Relaxed point defects in Hf2TiN (Immm)

Each is one defect in a periodic cell, named by the atoms that it adds and removes. Nearby atoms may have rearranged, and its site needn't be the most stable one. Unless it was free, the lattice is the bulk crystal's, which may come from another functional.

One interstitial He atom (HeHf24N12Ti12), relaxed in r2SCAN with the lattice free:
49
Lattice="-8.1778 -2.0413 4.8888 -8.1771 -2.0477 -4.8902 6.5393 -8.167 -0.0059" pbc="T T T"
Hf -3.273 -8.135 -3.398
Hf -6.557 -4.091 -3.368
He -9.812 -2.627 -2.242
Hf -1.632 -2.079 -1.567
Hf -8.182 -10.219 -1.515
Hf -5.023 -10.2 -1.466
Hf -11.444 -6.117 -1.509
Hf -8.182 -6.106 -1.503
Hf -4.911 -6.148 -1.515
Hf -1.632 -6.146 -1.516
Hf 1.639 -6.144 -1.513
Hf -4.91 -2.055 -1.518
Hf -8.06 -2.044 -1.46
N -9.817 -10.224 -0.005
N -6.577 -10.219 0.05
N -3.271 -10.24 -0.022
Ti -9.81 -8.177 -0.027
Ti -6.569 -8.174 0.01
Ti -3.264 -8.198 -0.038
Ti 0.02 -8.173 0.016
Ti 3.295 -8.185 -0.038
N -3.268 -6.153 0.007
N -13.087 -6.142 0.002
N -9.817 -6.148 0.01
N -6.541 -6.137 0.004
N 0.003 -6.137 0.01
N 3.269 -6.135 0
Ti -13.103 -4.101 0.029
Ti -6.511 -4.1 0.035
Ti -3.29 -4.114 -0.026
Ti 0.024 -4.106 -0.034
N -3.265 -2.068 -0.042
N 0.007 -2.063 -0.041
Ti -9.818 -4.114 0.105
N -6.505 -2.053 0.055
Hf -1.63 -2.148 1.434
Hf -8.205 -10.235 1.531
Hf -4.906 -10.199 1.536
Hf -1.634 -10.202 1.534
Hf -11.46 -6.176 1.525
Hf -8.174 -6.159 1.528
Hf -4.903 -6.148 1.521
Hf -1.633 -6.125 1.519
Hf 1.642 -6.142 1.528
Hf -4.866 -2.031 1.531
Hf -3.271 -8.172 3.354
Hf -6.53 -4.091 3.364
Ti -4.918 -6.132 4.873
Ti -8.192 -2.06 4.865

One interstitial C atom (CHf32N16Ti16), relaxed in r2SCAN with the lattice free:
65
Lattice="6.5208 8.1853 0 6.5208 -8.1853 0 -6.5208 0 -9.7634" pbc="T T T"
N -0.003 -6.124 -9.757
N 3.268 -2.053 -9.757
N 3.268 2.061 -9.757
N -0.003 6.132 -9.757
Ti -3.249 0.004 -9.732
Ti -0.007 0.004 -9.732
Ti 3.394 0.004 -9.62
Ti 6.392 0.004 -9.62
Hf -1.628 -2.069 -8.25
Hf -1.628 2.077 -8.25
Hf 1.651 -6.081 -8.242
Hf 4.893 -2.166 -8.249
Hf 1.614 -2.096 -8.242
Hf 1.614 2.104 -8.242
Hf 4.893 2.174 -8.249
Hf 1.651 6.089 -8.242
C 4.893 0.004 -8.079
Hf 0.015 -4.078 -6.369
Hf 3.25 -4.099 -6.369
Hf -3.276 0.004 -6.418
Hf 0.02 0.004 -6.418
Hf 3.316 0.004 -6.416
Hf 6.47 0.004 -6.416
Hf 0.015 4.087 -6.369
Hf 3.25 4.107 -6.369
N 4.893 -4.099 -4.862
Ti -1.628 -2.038 -4.879
Ti 1.642 -2.041 -4.869
Ti 8.144 -2.041 -4.869
N -1.628 0.004 -4.918
N 1.642 0.004 -4.909
N 4.893 0.004 -4.876
N 8.144 0.004 -4.909
Ti -1.628 2.046 -4.879
Ti 1.642 2.049 -4.869
Ti 8.144 2.049 -4.869
N 4.893 4.107 -4.862
N 1.632 -4.089 -4.839
Ti 4.893 -2.058 -4.826
Ti 4.893 2.066 -4.826
N 1.632 4.097 -4.839
Hf -0.001 0.004 -3.388
Hf 3.251 0.004 -3.362
Hf 6.534 0.004 -3.362
Hf 9.787 0.004 -3.388
Hf 3.267 -4.094 -3.339
Hf 6.519 -4.094 -3.339
Hf 3.267 4.102 -3.339
Hf 6.519 4.102 -3.339
Hf 4.893 -6.164 -1.543
Hf 1.618 -1.989 -1.512
Hf 4.893 -2.026 -1.52
Hf 8.167 -1.989 -1.512
Hf 1.618 1.997 -1.512
Hf 4.893 2.034 -1.52
Hf 8.167 1.997 -1.512
Hf 4.893 6.172 -1.543
Ti 3.248 -4.076 -0.055
Ti 6.538 -4.076 -0.055
Ti 3.248 4.084 -0.055
Ti 6.538 4.084 -0.055
N 3.258 -2.038 -0.004
N 6.528 -2.038 -0.004
N 3.258 2.046 -0.004
N 6.528 2.046 -0.004

One interstitial B atom (BHf32N16Ti16), relaxed in r2SCAN with the lattice free:
65
Lattice="6.5214 8.1957 0 6.5214 -8.1957 0 -6.5214 0 -9.78" pbc="T T T"
Ti -3.24 0.004 -9.774
Ti 0.013 0.004 -9.774
Ti 3.401 0.004 -9.707
Ti 6.414 0.004 -9.707
Hf 1.652 -6.103 -8.27
Hf 4.908 -2.22 -8.286
Hf -1.614 -2.064 -8.275
Hf 1.641 -2.086 -8.27
Hf -1.614 2.071 -8.275
Hf 1.641 2.093 -8.27
Hf 4.908 2.227 -8.286
Hf 1.652 6.11 -8.27
B 4.908 0.004 -8.104
Hf 0.029 -4.074 -6.387
Hf 3.265 -4.115 -6.387
Hf -3.261 0.004 -6.429
Hf 0.034 0.004 -6.429
Hf 3.308 0.004 -6.411
Hf 6.507 0.004 -6.411
Hf 0.029 4.081 -6.387
Hf 3.265 4.122 -6.387
Ti 1.643 -6.142 -4.884
N 1.647 -4.094 -4.863
N 4.908 -4.106 -4.882
Ti 4.908 -2.064 -4.853
Ti -1.614 -2.041 -4.891
Ti 1.651 -2.046 -4.884
N -1.614 0.004 -4.93
N 1.651 0.004 -4.908
N 4.908 0.004 -4.88
N 8.165 0.004 -4.908
Ti -1.614 2.048 -4.891
Ti 1.651 2.053 -4.884
Ti 4.908 2.071 -4.853
N 1.647 4.101 -4.863
N 4.908 4.113 -4.882
Ti 1.643 6.149 -4.884
Hf 3.28 -4.09 -3.359
Hf 6.535 -4.09 -3.359
Hf 0.009 0.004 -3.396
Hf 3.267 0.004 -3.365
Hf 6.548 0.004 -3.365
Hf 9.806 0.004 -3.396
Hf 3.28 4.097 -3.359
Hf 6.535 4.097 -3.359
Hf 4.908 -6.144 -1.564
Hf 4.908 6.152 -1.564
Hf 1.634 -2.002 -1.53
Hf 4.908 -2.035 -1.529
Hf 8.181 -2.002 -1.53
Hf 1.634 2.009 -1.53
Hf 4.908 2.043 -1.529
Hf 8.181 2.009 -1.53
Ti 3.25 -4.074 -0.069
Ti 6.565 -4.074 -0.069
Ti 3.25 4.081 -0.069
Ti 6.565 4.081 -0.069
N 6.533 -6.121 -0.018
N 9.803 -2.068 -0.018
N 3.27 -2.038 -0.007
N 6.546 -2.038 -0.007
N 3.27 2.045 -0.007
N 6.546 2.045 -0.007
N 9.803 2.075 -0.018
N 6.533 6.128 -0.018

One interstitial Al atom (AlHf32N16Ti16), relaxed in r2SCAN with the lattice free:
65
Lattice="6.5393 8.2139 -0.0009 6.5392 -8.2139 0.0009 -6.5392 0.001 -9.8418" pbc="T T T"
Ti 6.542 0.006 -9.814
Ti 0.003 4.101 -9.812
Hf 4.79 -2.053 -8.467
Hf 1.755 6.161 -8.468
Hf 1.644 -6.115 -8.352
Hf -1.639 2.005 -8.352
Hf 1.645 2.005 -8.352
Hf 4.9 2.099 -8.352
Hf -1.629 -2.054 -8.349
Hf 1.634 -2.054 -8.349
Al 6.542 -2.055 -6.636
Hf 0.003 -4.133 -6.461
Hf 0.003 0.024 -6.461
Hf 3.318 -4.053 -6.448
Hf -3.312 -0.056 -6.448
Hf 3.318 -0.056 -6.448
Hf 6.542 0.407 -6.364
Hf 0.003 3.698 -6.363
Hf 3.226 4.161 -6.448
N 1.65 -4.089 -4.955
N -1.645 -0.021 -4.955
N 1.65 -0.021 -4.955
N 4.894 4.125 -4.956
Ti 4.833 -6.21 -4.863
Ti 1.711 -6.114 -4.864
N 4.908 -4.165 -4.862
Ti -1.618 -2.055 -4.913
Ti 1.624 -2.055 -4.913
N 4.907 0.055 -4.863
N 8.176 0.055 -4.863
Ti 1.711 2.004 -4.864
Ti 4.833 2.1 -4.865
N 1.637 4.049 -4.863
Ti 4.915 -2.055 -4.79
Ti 8.169 -2.055 -4.79
Hf 3.265 -4.101 -3.382
Hf 0.003 0 -3.416
Hf 3.265 -0.01 -3.382
Hf 9.819 -0.01 -3.382
Hf 3.28 4.113 -3.383
Hf 6.542 4.103 -3.418
Hf 6.542 -4.165 -3.347
Hf 6.542 0.055 -3.348
Hf 1.638 -2.056 -1.587
Hf 4.939 -2.055 -1.559
Hf 8.144 -2.055 -1.559
Hf 4.906 6.158 -1.588
Hf 4.913 -6.205 -1.543
Hf 1.632 2.009 -1.544
Hf 4.912 2.095 -1.543
Hf 8.172 2.095 -1.543
Ti 3.303 -4.119 -0.058
N 3.312 -2.055 -0.094
N 9.772 -2.055 -0.094
Ti 3.303 0.009 -0.059
Ti 9.781 0.009 -0.059
Ti 3.242 4.095 -0.059
N 6.542 6.159 -0.077
N 6.542 -6.161 -0.023
Ti 6.542 -4.112 -0.04
N 6.542 -2.055 -0.005
Ti 6.542 0.002 -0.039
N 3.272 2.052 -0.023
N 6.542 2.051 -0.024
N 9.811 2.052 -0.023

One interstitial H atom (HHf32N16Ti16), relaxed in r2SCAN with the lattice free:
65
Lattice="6.5339 8.1744 0 6.5339 -8.1744 0 -6.5339 0 -9.7221" pbc="T T T"
Hf 1.639 -6.138 -8.233
Hf -1.631 -2.055 -8.236
Hf 1.633 -2.052 -8.233
Hf 4.903 -2.068 -8.223
Hf -1.631 2.04 -8.236
Hf 1.633 2.036 -8.233
Hf 4.903 2.053 -8.223
Hf 1.639 6.123 -8.233
H 4.903 -0.008 -7.783
Hf 0.003 -4.096 -6.4
Hf 3.268 -4.093 -6.4
Hf -3.266 -0.008 -6.399
Hf 0.004 -0.008 -6.399
Hf 3.265 -0.008 -6.391
Hf 6.541 -0.008 -6.391
Hf 0.003 4.081 -6.4
Hf 3.268 4.078 -6.4
Ti 1.636 -6.139 -4.888
N 1.636 -4.095 -4.884
N 4.903 -4.095 -4.886
Ti -1.631 -2.052 -4.887
Ti 1.635 -2.051 -4.888
Ti 4.903 -2.054 -4.883
N -1.631 -0.008 -4.887
N 1.631 -0.008 -4.879
N 4.903 -0.008 -4.879
N 8.174 -0.008 -4.879
Ti -1.631 2.037 -4.887
Ti 1.635 2.036 -4.888
Ti 4.903 2.039 -4.883
N 1.636 4.08 -4.884
N 4.903 4.08 -4.886
Ti 1.636 6.123 -4.888
Hf 3.27 -4.095 -3.372
Hf 6.535 -4.095 -3.372
Hf 0 -0.008 -3.368
Hf 3.269 -0.008 -3.372
Hf 6.536 -0.008 -3.372
Hf 9.806 -0.008 -3.368
Hf 3.27 4.079 -3.372
Hf 6.535 4.079 -3.372
Hf 4.903 -6.136 -1.538
Hf 1.638 -2.054 -1.54
Hf 4.903 -2.052 -1.539
Hf 8.167 -2.054 -1.54
Hf 1.638 2.038 -1.54
Hf 4.903 2.037 -1.539
Hf 8.167 2.038 -1.54
Hf 4.903 6.121 -1.538
Ti 0.023 -0.008 -0.05
Ti 9.782 -0.008 -0.05
N 6.533 -6.136 -0.026
Ti 3.264 -4.095 -0.028
Ti 6.541 -4.095 -0.028
N 3.271 -2.052 -0.026
N 6.534 -2.052 -0.026
N 9.806 -2.054 -0.026
Ti 3.267 -0.008 -0.032
Ti 6.538 -0.008 -0.032
N 3.271 2.037 -0.026
N 6.534 2.037 -0.026
N 9.806 2.039 -0.026
Ti 3.264 4.08 -0.028
Ti 6.541 4.08 -0.028
N 6.533 6.12 -0.026

One interstitial Cu atom (CuHf32N16Ti16), relaxed in r2SCAN with the lattice free:
65
Lattice="6.5418 8.2116 0.0193 6.5418 -8.2116 0.0193 6.5119 0 -9.7772" pbc="T T T"
Ti 19.561 0.014 -9.715
Ti 13.02 4.118 -9.734
Hf 11.251 6.172 -8.421
Hf 11.393 -6.122 -8.271
Hf 8.182 -2.039 -8.278
Hf 11.384 -2.039 -8.251
Hf 14.657 -2.039 -8.267
Hf 11.393 2.044 -8.271
Hf 14.665 2.01 -8.268
Hf 8.123 2.123 -8.288
Cu 6.238 -2.039 -6.591
Hf 9.788 -4.107 -6.396
Hf 13.06 -4.113 -6.388
Hf 9.788 0.028 -6.396
Hf 13.06 0.034 -6.388
Hf 16.383 -0.046 -6.358
Hf 9.841 4.179 -6.377
Hf 6.55 0.335 -6.341
Hf 13.092 3.798 -6.322
N 8.155 -4.123 -4.869
N 11.426 -4.08 -4.879
Ti 8.174 -2.039 -4.863
Ti 11.428 -2.039 -4.867
N 8.155 0.045 -4.869
N 11.426 0.001 -4.879
N 14.707 -0.003 -4.881
N 8.165 4.135 -4.9
Ti 8.208 -6.184 -4.805
Ti 11.388 -6.116 -4.804
Ti 14.691 -2.039 -4.845
N 4.891 0.054 -4.832
Ti 11.388 2.037 -4.804
Ti 8.208 2.105 -4.805
N 11.432 4.079 -4.813
Ti 4.847 -2.039 -4.671
Hf 9.786 -4.089 -3.355
Hf 9.786 0.01 -3.355
Hf 6.522 4.135 -3.366
Hf 6.527 -4.129 -3.332
Hf 3.231 0.016 -3.34
Hf 13.063 -0.002 -3.347
Hf 6.527 0.05 -3.332
Hf 9.773 4.117 -3.32
Hf 11.43 -2.039 -1.56
Hf 8.15 -6.17 -1.517
Hf 4.879 -2.039 -1.516
Hf 8.097 -2.039 -1.547
Hf 11.417 2.036 -1.504
Hf 4.875 2.097 -1.523
Hf 8.15 2.091 -1.517
Hf 8.14 6.172 -1.506
N 9.72 -2.039 -0.095
N 6.515 -6.144 -0.012
Ti 6.501 -4.094 -0.009
Ti 9.752 -4.096 -0.041
N 3.249 -2.039 -0.018
N 6.505 -2.039 0.018
Ti 3.25 0.021 0.001
Ti 6.501 0.015 -0.009
Ti 9.752 0.017 -0.041
N 3.244 2.071 -0.004
N 6.515 2.065 -0.012
N 9.786 2.062 0.015
Ti 9.792 4.112 0.021
N 6.51 6.172 0.007

One interstitial Be atom (BeHf32N16Ti16), relaxed in r2SCAN with the lattice free:
65
Lattice="6.5308 8.21 0 6.5308 -8.21 0 -6.5308 0 -9.7697" pbc="T T T"
Ti 0.003 -4.095 -9.733
Ti 6.534 -0.017 -9.733
N 0.003 2.049 -9.74
Hf 1.666 -6.161 -8.27
Hf 4.896 -2.095 -8.261
Hf -1.635 -2.017 -8.261
Hf 1.641 -2.017 -8.261
Hf 4.87 2.049 -8.27
Hf 1.641 6.115 -8.261
Hf -1.638 2.049 -8.237
Hf 1.644 2.049 -8.237
Be 6.534 2.049 -6.535
Hf 3.252 -4.103 -6.38
Hf -3.279 -0.009 -6.38
Hf 0.003 -0.018 -6.383
Hf 3.285 -0.009 -6.38
Hf 0.003 4.116 -6.383
Hf 3.285 4.107 -6.38
Hf 0.003 -3.854 -6.348
Hf 6.534 -0.258 -6.348
Ti 4.907 -6.161 -4.864
N 4.893 -4.122 -4.876
N -1.637 0.01 -4.876
N 1.643 0.01 -4.876
Ti 1.629 2.049 -4.864
Ti 4.942 2.049 -4.857
Ti 8.125 2.049 -4.857
N 1.643 4.088 -4.876
N 1.634 -4.072 -4.84
Ti 4.861 -2.087 -4.805
Ti 1.675 -2.025 -4.805
N 4.902 -0.041 -4.84
N 8.165 -0.041 -4.84
N 4.902 4.139 -4.84
Ti 1.675 6.123 -4.805
Ti 4.861 6.185 -4.805
Hf 3.264 -4.134 -3.339
Hf 6.534 -4.116 -3.349
Hf 0.003 0.004 -3.349
Hf 3.272 0.022 -3.339
Hf 6.534 -0.017 -3.322
Hf 9.795 0.022 -3.339
Hf 3.272 4.076 -3.339
Hf 6.534 4.115 -3.322
Hf 4.901 -6.161 -1.512
Hf 4.902 -2.074 -1.516
Hf 8.165 -2.074 -1.516
Hf 1.635 -2.038 -1.516
Hf 1.636 2.049 -1.512
Hf 4.909 2.049 -1.506
Hf 8.158 2.049 -1.506
Hf 4.902 6.172 -1.516
N 6.534 -6.161 -0.004
N 3.268 -2.056 -0.002
N 9.799 -2.056 -0.002
N 6.534 -2.045 -0.004
Ti 3.273 -0.007 0
Ti 6.534 0.002 -0.002
Ti 9.794 -0.007 0
N 3.276 2.049 -0.001
N 9.791 2.049 -0.001
Ti 3.273 4.105 0
Ti 6.534 4.096 -0.002
Ti 9.794 4.105 0
N 6.534 6.143 -0.004

One interstitial S atom (Hf32N16STi16), relaxed in r2SCAN with the lattice free:
65
Lattice="6.5413 8.2009 0 6.5413 -8.2009 0 -6.5413 0 -9.8008" pbc="T T T"
N 0.003 -6.154 -9.786
Ti 0.003 -0.004 -9.793
Ti 0.003 4.098 -9.793
N 0.003 2.047 -9.75
Hf 1.69 -6.154 -8.337
Hf 4.901 -2.066 -8.29
Hf -1.64 -2.041 -8.29
Hf 1.646 -2.041 -8.29
Hf -1.636 2.047 -8.253
Hf 1.641 2.047 -8.253
Hf 4.857 2.047 -8.337
Hf 1.646 6.135 -8.29
S 6.544 2.047 -6.553
Hf 3.296 -4.072 -6.399
Hf -3.246 -0.035 -6.399
Hf 0.003 -0.043 -6.399
Hf 3.251 -0.035 -6.399
Hf 0.003 4.136 -6.399
Hf 3.251 4.129 -6.399
Hf 0.003 -3.804 -6.334
Hf 6.544 -0.304 -6.334
N 1.646 -4.077 -4.853
N 4.91 -4.112 -4.88
N -1.631 0.004 -4.88
N 1.636 0.004 -4.88
N 4.901 -0.03 -4.853
N 8.187 -0.03 -4.853
Ti -1.613 2.047 -4.894
Ti 1.618 2.047 -4.894
Ti 4.913 2.047 -4.892
Ti 8.175 2.047 -4.892
N 1.636 4.089 -4.88
N 4.901 4.124 -4.853
Ti 4.871 -2.079 -4.796
Ti 8.217 -2.079 -4.796
Ti 1.676 -2.028 -4.796
Ti 4.871 6.172 -4.796
Hf 6.544 -4.121 -3.354
Hf 0.003 0.014 -3.354
Hf 3.279 -4.136 -3.349
Hf 3.268 0.028 -3.349
Hf 6.544 0.005 -3.312
Hf 9.82 0.028 -3.349
Hf 3.268 4.065 -3.349
Hf 6.544 4.088 -3.312
Hf 4.91 -6.154 -1.526
Hf 4.911 -2.059 -1.523
Hf 8.177 -2.059 -1.523
Hf 1.636 -2.048 -1.523
Hf 1.637 2.047 -1.526
Hf 4.928 2.047 -1.495
Hf 8.16 2.047 -1.495
Hf 4.911 6.153 -1.523
Ti 3.264 -4.1 -0.011
Ti 6.544 -4.09 -0.032
N 3.273 -2.054 -0.013
N 9.815 -2.054 -0.013
N 6.544 -2.047 -0.003
Ti 0.003 -0.017 -0.032
Ti 3.283 -0.008 -0.011
Ti 9.805 -0.008 -0.011
N 3.297 2.047 -0.009
N 9.791 2.047 -0.009
Ti 3.283 4.101 -0.011
N 6.544 6.141 -0.003

One interstitial F atom (FHf32N16Ti16), relaxed in r2SCAN with the lattice free:
65
Lattice="6.539 8.1819 0 6.539 -8.1819 0 -6.539 0 -9.7321" pbc="T T T"
N 0.002 -2.047 -9.723
N 0.002 6.135 -9.653
Hf 1.642 -6.137 -8.226
Hf -1.623 -2.047 -8.216
Hf 1.627 -2.047 -8.216
Hf 4.835 -2.047 -8.235
Hf -1.638 2.044 -8.226
Hf 1.642 2.044 -8.226
Hf 4.901 2.045 -8.226
Hf 1.709 6.135 -8.235
F 6.541 -2.047 -6.562
Hf 0.002 -4.118 -6.375
Hf 3.268 -4.098 -6.382
Hf -3.264 0.005 -6.382
Hf 0.002 0.025 -6.375
Hf 3.268 0.005 -6.382
Hf 6.541 0.188 -6.36
Hf 0.002 3.901 -6.36
Hf 3.275 4.084 -6.382
N 1.633 -4.09 -4.862
N 4.91 -4.091 -4.865
Ti -1.63 -2.047 -4.87
Ti 1.634 -2.047 -4.87
N -1.629 -0.004 -4.862
N 1.633 -0.004 -4.862
N 4.91 -0.002 -4.865
N 8.172 -0.002 -4.865
N 1.633 4.091 -4.865
N 4.91 4.092 -4.862
Ti 1.655 -6.129 -4.826
Ti 4.888 -6.146 -4.826
Ti 4.892 -2.047 -4.85
Ti 1.655 2.036 -4.826
Ti 4.888 2.053 -4.826
Ti 1.651 6.135 -4.85
Hf 3.274 -4.079 -3.348
Hf 6.541 -4.101 -3.336
Hf 0.002 -0.024 -3.338
Hf 3.274 -0.014 -3.348
Hf 6.541 0.007 -3.336
Hf 9.808 -0.014 -3.348
Hf 3.269 4.103 -3.348
Hf 6.541 4.113 -3.338
Hf 4.908 -6.14 -1.522
Hf 1.62 -2.047 -1.504
Hf 4.917 -2.047 -1.515
Hf 8.166 -2.047 -1.515
Hf 1.635 2.042 -1.522
Hf 4.908 2.047 -1.522
Hf 8.174 2.047 -1.522
Hf 4.923 6.135 -1.504
N 6.541 -6.137 -0.01
Ti 3.278 -4.094 -0.008
Ti 6.541 -4.096 -0.002
N 3.288 -2.047 -0.016
N 9.794 -2.047 -0.016
Ti 0.002 0.001 -0.003
Ti 3.278 0 -0.008
Ti 6.541 0.003 -0.002
Ti 9.805 0 -0.008
N 3.272 2.044 -0.016
N 6.541 2.044 -0.01
N 9.811 2.044 -0.016
Ti 3.266 4.088 -0.008
Ti 6.541 4.088 -0.003

One interstitial Co atom (CoHf32N16Ti16), relaxed in r2SCAN with the lattice free:
65
Lattice="6.537 8.216 0 6.537 -8.2161 0 -6.537 0 -9.7793" pbc="T T T"
N 0.003 -2.056 -9.773
Hf 1.636 -6.126 -8.304
Hf -1.647 -2.056 -8.274
Hf 1.652 -2.056 -8.274
Hf 4.897 -2.056 -8.312
Hf -1.631 2.015 -8.304
Hf 1.636 2.015 -8.304
Hf 4.906 2.09 -8.304
Hf 1.646 6.16 -8.312
Hf 0.003 -4.129 -6.417
Hf 3.277 -4.14 -6.409
Co 6.54 -2.056 -6.431
Hf -3.272 0.028 -6.409
Hf 0.003 0.017 -6.417
Hf 3.277 0.028 -6.409
Hf 6.54 0.24 -6.408
Hf 0.003 3.864 -6.408
Hf 3.265 4.077 -6.409
N 4.887 -4.151 -4.87
N 1.638 -4.102 -4.906
Ti -1.631 -2.056 -4.904
Ti 1.637 -2.056 -4.904
Ti 4.839 -2.056 -4.862
N -1.633 -0.009 -4.906
N 1.638 -0.009 -4.906
N 4.887 0.039 -4.87
N 8.192 0.039 -4.87
N 1.655 4.065 -4.87
N 4.904 4.114 -4.906
Ti 1.703 6.16 -4.862
Ti 4.881 -6.187 -4.834
Ti 1.662 -6.141 -4.834
Ti 1.662 2.029 -4.834
Ti 4.881 2.075 -4.834
Hf 3.254 -4.111 -3.358
Hf 6.54 -4.113 -3.367
Hf 0.003 -0.016 -3.379
Hf 3.254 0 -3.358
Hf 6.54 0.002 -3.367
Hf 9.825 0 -3.358
Hf 3.288 4.105 -3.358
Hf 6.54 4.121 -3.379
Hf 4.897 -6.165 -1.551
Hf 1.635 -2.056 -1.558
Hf 1.645 2.051 -1.551
Hf 4.897 2.054 -1.551
Hf 8.182 2.054 -1.551
Hf 4.907 6.16 -1.558
Hf 4.91 -2.056 -1.53
Hf 8.169 -2.056 -1.53
N 6.54 -6.153 -0.044
Ti 3.269 -4.111 -0.028
Ti 6.54 -4.103 -0.03
N 3.275 -2.056 -0.034
N 9.804 -2.056 -0.034
Ti 0.003 0.014 -0.045
Ti 3.269 -0.001 -0.028
Ti 6.54 -0.008 -0.03
Ti 9.81 -0.001 -0.028
N 6.54 2.042 -0.044
N 3.271 2.052 -0.019
N 9.808 2.052 -0.019
Ti 3.273 4.105 -0.028
Ti 6.54 4.09 -0.045
N 6.54 6.16 -0.033
